Relaxed structures: amorphous Si25Se61S14

A learned potential made each cell by melting and quenching, and DFT then relaxed it at 0 K.

A cell of the glass, with its volume free (14 S, 61 Se and 25 Si atoms), relaxed in r2SCAN+rVV10:
100
Lattice="14.4643 0 0 0 14.4643 0 0 0 14.4643" pbc="T T T"
Se 8.879 10.993 0.241
Se 2.26 6.974 0.3
Se 1.711 3.284 0.505
Se 7.17 14.441 0.633
Se 5.184 4.51 0.829
Se 9.948 3.014 1.192
Si 8.707 12.947 1.451
Se 0.421 12.271 1.963
Se 10.707 13.893 2.021
Se 1.038 0.021 2.15
S 10.72 6.292 2.494
Se 4.226 12.745 2.53
Si 6.23 13.866 2.631
Se 13.34 3.759 2.697
Si 11.084 4.2 2.814
Se 7.722 8.346 2.842
S 7.617 4.803 3.227
S 7.73 12.469 3.286
Se 2.616 5.712 3.584
Si 8.878 6.509 3.56
Se 2.887 14.367 3.613
Se 13.59 11.555 3.826
Se 2.986 3.313 3.891
S 2.331 9.651 3.969
Se 5.873 1.05 4.153
Se 10.242 10.27 4.267
Se 8.228 1.342 4.445
Si 8.35 3.558 4.794
S 13.785 3.827 4.876
Si 8.484 8.935 4.911
Se 10.614 3.612 5.001
Se 5.553 10.922 5.01
Si 0.822 10.68 5.07
Se 13.818 5.936 5.433
Se 14.183 0.296 5.564
Se 1.712 6.277 5.592
S 9.25 7.053 5.595
Si 3.478 10.257 5.684
Se 10.567 13.479 6.003
Se 3.592 3.2 6.106
Se 11.066 11.151 6.279
Se 2.169 12.017 6.342
S 7.17 4.267 6.428
Se 14.188 9.264 6.494
Se 6.961 9.644 6.463
Si 12.479 14.235 7.004
Se 1.565 3.052 7.333
Se 1.219 0.762 7.358
Se 3.582 8.724 7.388
Se 11.948 1.711 8.076
Si 1.374 8.927 8.065
Si 8.087 4.067 8.34
S 13.1 12.648 8.341
Se 10.182 4.987 8.45
Se 12.088 7.998 8.74
S 1.088 6.929 8.829
Se 4.796 12.497 8.888
Se 8.586 12.147 8.991
Se 8.208 1.914 9.133
Se 8.472 8.263 9.15
Se 4.422 1.926 9.589
Se 6.409 4.956 9.601
Si 10.276 6.953 9.642
Se 1.083 10.52 9.687
Se 11.302 0.528 10.046
Si 13.74 6.974 9.97
Se 13.347 4.728 10.246
Si 6.656 12.264 10.182
Si 6.431 2.761 10.296
Si 8.675 10.277 10.298
Se 13.254 13.779 10.272
Si 4.585 14.249 10.35
Se 3.477 8.235 11.351
Se 10.648 10.287 11.448
S 6.839 10.486 11.362
Se 2.626 13.686 11.422
Si 1.438 9.229 11.536
S 6.396 13.958 11.466
Se 10.499 6.715 11.901
Si 11.851 4.888 11.974
Se 14.073 7.936 12.017
Se 1.773 1.26 12.11
S 10.661 3.138 12.165
S 3.696 4.715 12.234
Se 6.803 2.702 12.547
Se 6.788 6.548 12.498
Se 9.817 14 12.763
Si 5.665 4.611 13.082
Si 10.328 11.781 13.129
Se 1.252 10.518 13.446
Si 3.785 8.282 13.611
S 12.326 12.047 13.861
Se 12.9 4.887 14.01
Se 13.026 1.176 14.13
Se 3.073 1.597 14.1
Si 11.596 3.006 14.085
Se 5.96 7.938 14.213
Se 3.487 10.462 14.214
Si 3.172 4.933 14.284
Si 11.508 13.966 14.353

A cell of the glass, with its volume free (14 S, 61 Se and 25 Si atoms), relaxed in r2SCAN+rVV10:
100
Lattice="14.5465 0 0 0 14.5465 0 0 0 14.5465" pbc="T T T"
Se 2.511 3.042 0.04
S 7.93 1.863 0.332
S 11.182 9.907 0.339
Si 12.052 11.874 0.335
Si 9.089 3.681 0.528
Se 8.261 8.385 0.696
S 5.057 10.146 0.772
Se 4.829 6.768 0.898
Si 13.769 7.084 0.929
Si 12.736 3.982 1.009
Si 0.931 1.767 1.125
Se 10.996 2.556 1.079
S 1.059 6.063 1.266
S 12.095 5.932 1.613
Si 6.161 8.485 1.569
Se 8.337 5.103 2.138
S 8.508 11.593 2.065
Se 1.388 12.826 2.064
Se 2.428 0.408 2.227
Si 11.967 9.875 2.31
Se 14.008 8.834 2.387
Se 5.554 2.481 2.544
Se 14.184 3.029 2.535
Si 8.577 9.526 2.65
Se 12.428 12.101 2.579
Se 5.505 13.274 3.324
Se 8.612 0.287 3.661
Si 7.71 12.742 3.666
Si 6.368 0.779 3.838
Se 6.703 8.807 3.771
Se 10.491 8.9 3.756
Se 8.669 3.8 4.106
S 2.929 7.393 4.062
Si 4.916 3.272 4.589
Se 2.662 3.644 4.69
S 5.589 5.247 5.079
Se 0.176 10.581 5.119
Se 10.444 4.712 5.211
Si 3.505 5.697 5.224
Se 11.98 1.494 5.299
Se 7.79 11.64 5.672
Se 5.802 1.626 5.898
Se 14.119 2.375 5.936
Se 11.474 12.116 5.858
Si 2.376 8.115 6.001
Se 0.155 8.552 6.327
Se 9.351 6.438 6.509
Se 3.406 10.078 6.56
Se 0.505 12.377 6.618
Si 9.508 12.437 6.942
S 2.872 6.377 7.144
Se 5.539 9.253 7.088
Se 11.189 7.661 7.163
Si 11.28 1.015 7.43
Si 12.969 12.472 7.541
Se 9.202 0.072 7.574
Se 14.145 3.236 8.095
Se 14.153 5.639 8.203
Se 8.609 3.207 8.394
Se 11.017 3.01 8.53
Se 9.076 10.988 8.646
Se 12.916 14.479 8.617
Se 3.924 1.655 8.711
Se 5.481 12.624 8.678
Se 12.157 6.54 9.009
Se 5.267 7.999 9.049
Se 12.92 10.824 9.132
Se 5.784 0.295 9.273
Se 8.605 5.089 9.781
Si 10.867 11.3 10.008
Se 1.15 8.263 10.354
Se 2.398 10.255 10.464
Si 4.548 9.528 10.572
Se 3.11 2.431 10.75
Se 5.625 11.505 10.808
Se 1.072 1.305 11.022
S 10.899 13.206 10.971
Se 1.653 13.61 11.107
Se 10.603 9.717 11.629
Si 8.532 3.806 11.651
S 9.835 2.107 11.837
S 6.656 2.791 11.841
Se 5.256 8.121 12.231
Se 7.495 13.829 12.447
S 2.041 5.754 12.467
S 8.836 10.781 12.483
Si 1.1 7.682 12.584
Si 9.543 12.797 12.561
Si 8.037 1.458 12.786
Se 2.662 13.221 13.209
Se 13.462 7.671 13.26
Se 9.037 5.225 13.377
Se 13.613 3.991 13.451
Se 13.899 11.611 13.558
Se 2.019 9.204 14.015
Si 1.113 4.77 14.11
Si 4.173 8.582 14.177
Se 14.073 0.553 14.355
Si 0.745 13.186 14.437
Se 10.575 13.56 14.445

A cell of the glass, with its volume free (14 S, 61 Se and 25 Si atoms), relaxed in r2SCAN+rVV10:
100
Lattice="14.7438 0 0 0 14.7438 0 0 0 14.7438" pbc="T T T"
S 8.276 8.015 0.133
Se 7.182 0.077 0.383
Se 9.095 1.406 0.412
Si 13.226 6.318 0.396
S 3.117 4.312 0.776
Se 6.936 4.717 0.817
Se 12.317 12.339 0.756
Si 4.826 5.527 1.255
Se 8.815 12.215 1.294
Se 11.209 6.148 1.416
Se 0.159 7.387 1.539
Si 6.748 11.264 1.672
S 2.816 0.581 1.969
Se 1.035 12.125 2.33
Se 8.96 2.61 2.452
Si 13.639 12.911 2.511
S 14.073 0.258 2.685
Se 1.967 4.055 2.665
Se 5.366 12.737 2.711
Se 10.84 9.48 2.899
Si 1.308 14.263 3.054
Se 6.891 9.591 3.207
Si 3.099 2.178 3.344
S 5.215 2.586 3.296
Si 11.626 7.376 3.281
Se 4.776 6.335 3.394
Si 13.929 7.378 3.593
Se 12.416 3.089 3.675
Se 10.495 1.743 3.979
Se 3.211 9.804 4.084
Si 5.228 10.892 4.055
Si 5.287 4.382 4.458
Se 14.694 9.315 4.513
Se 12.441 12.588 4.451
Si 11.571 10.497 4.822
Se 14.351 5.566 4.923
S 10.664 6.313 4.874
Si 12.175 4.81 5.145
S 1.894 14.175 5.08
Se 7.422 4.436 5.253
Se 2.269 1.642 5.416
Se 7.02 0.611 5.809
S 9.753 10.744 5.943
Se 12.957 9.217 6.117
Se 3.779 4.387 6.186
Se 5.43 11.429 6.243
Si 3.546 10.143 6.307
Si 6.953 2.724 6.698
Se 10.445 14.276 6.827
Se 3.86 8.047 7.182
Se 11.765 4.146 7.282
Se 1.709 11.122 7.27
Se 13.807 0.942 7.474
Se 13.948 3.257 7.522
Si 10.159 12.123 7.541
Si 8.459 0.373 7.573
Se 5.056 3.255 7.845
Se 8.525 2.532 8.338
Se 0.578 6.668 8.438
Se 8.203 11.832 8.678
Se 7.121 7.891 8.818
Se 12.038 11.629 8.757
Se 11.68 7.838 8.934
Si 4.971 8.68 9.05
S 2.055 3.63 9.163
Si 2.658 11.365 9.324
Se 4.905 10.952 9.427
Se 7.852 14.028 9.461
Se 13.921 0.155 9.686
Se 13.968 8.076 9.695
S 2.538 13.432 9.847
Se 11.106 9.815 9.971
Si 0.779 5.072 10.09
S 11.92 14.527 10.582
Se 2.171 2.172 10.835
Se 13.49 4.284 10.763
Se 1.399 10.234 10.847
Se 4.42 7.705 11.036
Si 6.712 7.693 11.053
Se 4.321 2.763 11.744
S 7.683 9.515 11.654
Si 3.181 13.198 11.875
Se 1.609 5.845 12.058
Se 7.401 5.823 12.128
Se 5.408 13.657 12.118
Se 11.491 1.21 12.172
Si 14.182 5.403 12.608
Se 2.686 11.089 12.652
Si 4.516 0.843 12.946
Se 13.048 7.325 13.111
Se 2.34 0.091 13.229
Se 13.264 0.808 13.739
Si 7.701 9.736 13.755
Se 13.656 13.291 13.79
Se 9.354 11.297 13.916
Si 6.851 6.548 14.241
Se 13.908 4.218 14.536
Se 5.761 10.664 14.465
S 5.572 1.608 14.605
S 4.805 7.115 14.555

A cell of the glass, with its volume free (14 S, 61 Se and 25 Si atoms), relaxed in r2SCAN+rVV10:
100
Lattice="14.5355 0 0 0 14.5355 0 0 0 14.5355" pbc="T T T"
Se 2.985 13.292 0.042
Se 6.616 4.401 0.118
S 0.979 10.211 0.339
S 8.556 14.103 0.302
Si 5.649 2.374 0.44
Si 12.495 3.257 0.745
S 13.252 1.236 0.754
S 3.607 2.619 0.997
Se 6.766 7.911 1.05
Se 4.803 11.16 1.341
Se 12.076 10.335 1.42
Se 10.427 3.584 1.645
Se 11.777 14.355 1.575
Se 14.024 4.3 2.116
Se 12.89 6.392 2.111
Se 8.131 12.799 2.133
Se 5.834 13.05 2.291
Se 6.606 1.727 2.421
Se 1.232 0.976 2.865
Si 4.483 2.468 2.95
Si 11.122 5.295 3.048
Se 3.882 7.999 3.028
Se 2.501 5.074 3.312
Se 5.032 10.017 3.445
Se 9.309 6.621 3.47
Se 1.389 11.243 3.828
Se 4.736 4.509 3.932
Se 0.235 9.176 3.852
Se 3.324 0.788 4.004
Se 12.409 1.036 4.383
Si 2.171 8.207 4.582
Si 0.095 1.13 4.849
Se 7.787 3.858 4.939
Se 11.595 4.614 5.19
S 11.776 12.233 5.233
Se 1.626 6.07 5.254
Si 9.454 5.373 5.399
Se 6.784 8.388 5.608
S 0.516 2.882 6.01
S 8.657 11.246 5.958
Si 11.565 14.2 6.029
Se 1.949 11.261 6.093
Se 11.477 8.814 6.158
S 0.802 14.192 6.209
S 2.923 9.243 6.283
Se 9.446 0.421 6.425
Si 10.689 10.907 6.549
Se 5.469 6.875 6.846
Se 7.069 3.24 7.1
Si 7.316 10.039 7.13
Si 1.416 1.422 7.267
S 3.526 1.742 7.429
Se 9.138 6.286 7.446
Si 7.039 5.422 7.736
Se 5.605 11.423 7.762
S 12.41 14.507 7.952
Si 10.577 1.024 8.316
Si 12.187 9.13 8.319
Se 14.262 5.326 8.607
Se 14.44 9.14 8.598
Se 10.931 3.243 8.654
Se 11.167 11.129 8.765
Se 2.009 5.59 9.181
Se 7.882 9.197 9.169
Se 0.833 1.305 9.448
Si 3.115 1.422 9.485
Si 13.798 7.26 9.731
S 11.663 7.528 9.653
Si 5.877 10.186 9.662
Se 6.261 5.469 9.861
S 4.217 8.856 9.939
Se 9.581 0.466 10.294
Se 4.299 14.168 10.261
Si 10.409 2.558 10.775
Se 7.049 3.477 10.87
Se 3.758 2.975 11.035
Se 1.677 5.366 11.478
Se 1.986 11.159 11.471
Si 3.927 9.981 11.727
Se 5.833 11.263 11.68
Se 0.224 7.238 11.828
Se 9.085 3.967 11.969
Si 4.056 0.961 12.103
Se 12.166 1.955 12.1
Se 7.277 7.602 12.15
Se 12.521 9.62 12.558
Se 12.824 3.997 13.122
Se 2.117 0.575 13.218
Se 5.975 0.815 13.314
Se 13.976 12.837 13.423
Se 3.651 8.641 13.541
Si 1.499 11.862 13.595
Se 4.663 5.386 13.705
Si 5.6 7.44 13.681
Se 8.995 10.516 13.729
Si 8.328 8.365 14.009
Si 10.94 9.432 14.182
Si 13.545 10.754 14.262
Se 10.55 13.521 14.25
S 10.211 7.438 14.436

A cell of the glass, with its volume free (14 S, 61 Se and 25 Si atoms), relaxed in r2SCAN+rVV10:
100
Lattice="14.559 0 0 0 14.559 0 0 0 14.559" pbc="T T T"
Si 13.814 2.142 0.053
Se 1.348 10.305 0.121
Si 0.768 5.16 0.2
Se 2.691 12.204 0.347
Se 2.965 5.029 0.425
S 11.687 2.201 0.521
Si 4.669 11.034 0.462
Si 9.029 6.865 0.699
S 3.79 0.497 1.097
Se 7.167 1.823 1.295
Se 6.288 12.152 1.628
S 8.52 5.105 1.807
Se 4.429 9.182 1.812
S 12.862 13.707 1.833
Se 0.455 2.521 1.981
Si 11.57 0.803 2.149
S 14.335 4.647 2.052
Se 9.152 8.717 2.059
Si 5.248 1.322 2.44
S 9.58 0.057 2.525
Se 12.398 10.742 2.619
Se 6.811 5.899 2.909
Se 12.636 8.378 2.903
Se 4.273 3.233 3.227
Si 5.322 10.787 3.172
Se 10.069 7.686 3.921
S 5.982 0.027 3.975
Se 12.028 1.719 4.168
Se 3.502 11.708 4.212
Si 9.867 1.013 4.418
Se 8.349 2.728 4.61
Se 14.233 8.294 4.621
Se 6.984 10.201 4.638
Se 11.918 11.508 4.795
S 2.587 0.346 4.936
Se 7.889 6.598 4.944
Se 4.228 7.342 4.86
Si 4.341 13.679 5.001
Si 3.409 2.31 5.117
Se 1.629 3.708 5.432
Si 6.24 8.23 5.493
Se 13.652 12.945 5.45
Se 10.943 4.772 5.823
Se 9.523 14.294 6.262
Se 14.54 2.358 6.419
Se 5.106 2.516 6.607
Si 9.291 3.348 6.578
Se 12.993 8.513 6.589
Se 0.683 11.718 6.645
Se 5.202 13.272 7.06
Si 3.979 7.376 7.16
Se 10.315 1.541 7.619
Se 6.057 8.221 7.734
Si 11.417 5.709 7.828
Se 13.536 6.529 7.764
S 2.395 8.613 7.839
Se 7.632 4.28 7.862
Si 4.677 0.757 7.954
S 3.485 5.606 8.216
Se 9.854 7.298 8.41
Se 14.02 3.195 8.529
Se 14.075 11.11 8.594
Se 2.546 0.785 8.785
Si 9.019 5.357 9.319
Se 10.995 4.193 9.509
Si 2.695 7.203 9.493
Se 5.905 0.988 9.854
Se 12.785 14.415 9.931
Se 14.211 1.664 10.333
Se 7.085 12.164 10.309
Se 14.382 12.703 10.256
Si 3.832 0.393 10.618
Se 0.792 6.689 10.635
Se 10.611 11.25 10.601
S 7.797 8.83 10.743
Se 4.235 8.072 10.817
S 3.61 12.86 11.06
Se 7.795 5.408 11.219
Si 8.511 10.738 11.369
Si 5.487 12.432 11.94
Si 8.553 7.375 12.09
Se 3.125 1.697 12.352
Se 10.8 7.628 12.388
Se 1.371 9.783 12.371
Si 1.637 7.522 12.621
Si 10.747 11.919 12.787
Se 3.67 6.571 12.983
Se 5.345 10.389 12.959
Se 14.299 3.8 13.156
Se 6.367 14.152 13.175
Se 10.707 14.141 13.314
Se 14.487 0.209 13.537
Se 8.818 11.004 13.605
Se 12.767 11.331 13.676
Si 4.743 1.092 13.827
S 7.48 7.486 13.937
S 0.163 7.125 14.148
Se 5.934 3 14.206
Se 10.888 6.087 14.188
Si 12.699 13.54 14.252

A cell of the glass, with its volume free (14 S, 61 Se and 25 Si atoms), relaxed in r2SCAN+rVV10:
100
Lattice="14.4544 0 0 0 14.4544 0 0 0 14.4544" pbc="T T T"
Si 5.747 14.022 0.233
S 7.77 13.302 0.289
Se 12.66 13.728 0.448
S 1.692 0.095 0.454
Se 7.961 4.729 0.581
Si 0.326 12.901 0.597
Se 4.023 5.166 0.72
S 13.458 8.794 0.838
Si 0.652 10.165 0.855
Se 2.298 8.704 1.417
Si 5.617 2.147 1.619
Se 5.323 6.967 1.677
Se 7.834 2.738 1.903
Si 0.329 7.772 2.156
Se 0.289 5.504 2.302
Se 8.465 8.178 2.292
S 0.646 11.724 2.337
Se 11.034 5.674 2.398
Si 8.745 5.897 2.4
Se 11.248 10.98 2.392
Se 5.433 0.024 2.473
Se 4.051 3.609 2.459
Si 11.823 13.174 2.497
Se 10.12 0.173 2.888
Se 12.931 2.656 3.066
Se 7.691 11.555 3.578
Si 11.668 4.268 4.075
Si 9.772 10.773 4.114
S 13.143 13.686 4.116
Si 11.868 0.945 4.154
Se 7.618 5.085 4.225
S 14.341 8.246 4.207
Se 9.706 8.478 4.358
Si 0.006 6.134 4.494
Se 3.328 6.962 4.697
Se 9.915 3.316 5.233
Se 3.951 1.408 5.307
Se 6.824 7.114 5.343
Se 7.621 0.414 5.506
S 12.817 5.318 5.57
Si 7.351 12.588 5.579
Se 1.765 5.509 5.785
Se 10.597 11.847 5.943
S 4.97 6.373 6.139
Se 11.298 1.601 6.242
Se 5.169 12.412 6.202
Se 0.525 2.105 6.263
Si 5.544 0.206 6.385
Si 2.6 1.728 7.131
Se 11.049 8.121 7.084
Se 14.146 10.45 7.206
Se 8.601 11.596 7.204
Se 6.913 3.949 7.475
Se 5.47 9.039 7.863
Se 3.097 9.003 7.975
Se 13.147 8.516 8.051
Si 0.082 0.875 8.162
Se 12.801 13.81 8.212
Se 3.339 3.535 8.344
Se 10.515 4.966 8.397
S 5.475 0.588 8.475
Se 2.126 14.37 8.478
Si 5.436 2.717 8.709
Se 9.341 8.534 8.672
Se 13.995 11.939 9.009
Si 8.583 3.963 9.077
S 9.02 1.898 9.419
S 13.98 2.503 9.44
Se 5.683 10.829 9.358
Si 9.758 6.576 9.839
Si 3.14 8.522 10.203
S 13.975 5.686 10.361
Se 3.308 6.296 10.745
Se 8.015 5.429 10.763
Se 5.806 2.879 10.952
Se 1.037 8.93 11.028
Si 7.696 1.551 11.053
Se 7.091 13.786 11.075
Se 4.912 9.587 11.231
Se 11.066 7.672 11.341
Si 14.381 1.902 11.433
Si 1.147 6.668 11.368
Se 14.237 14.108 11.766
Se 3.544 13.491 11.909
S 1.946 2.231 12.071
Se 9.279 11.105 12.129
Si 13.364 5.128 12.34
Se 10.282 0.191 12.608
Se 12.83 2.945 12.736
Si 8.519 13.184 12.748
Si 1.782 0.221 12.782
Se 8.856 2.036 12.954
Se 11.403 6.091 13.059
Se 0.794 5.834 13.445
Se 7.813 7.947 13.356
S 0.676 11.373 13.565
Se 4.441 12.374 13.763
Se 5.202 1.64 13.88
Se 9.125 9.755 14.084
Se 5.594 8.257 14.226
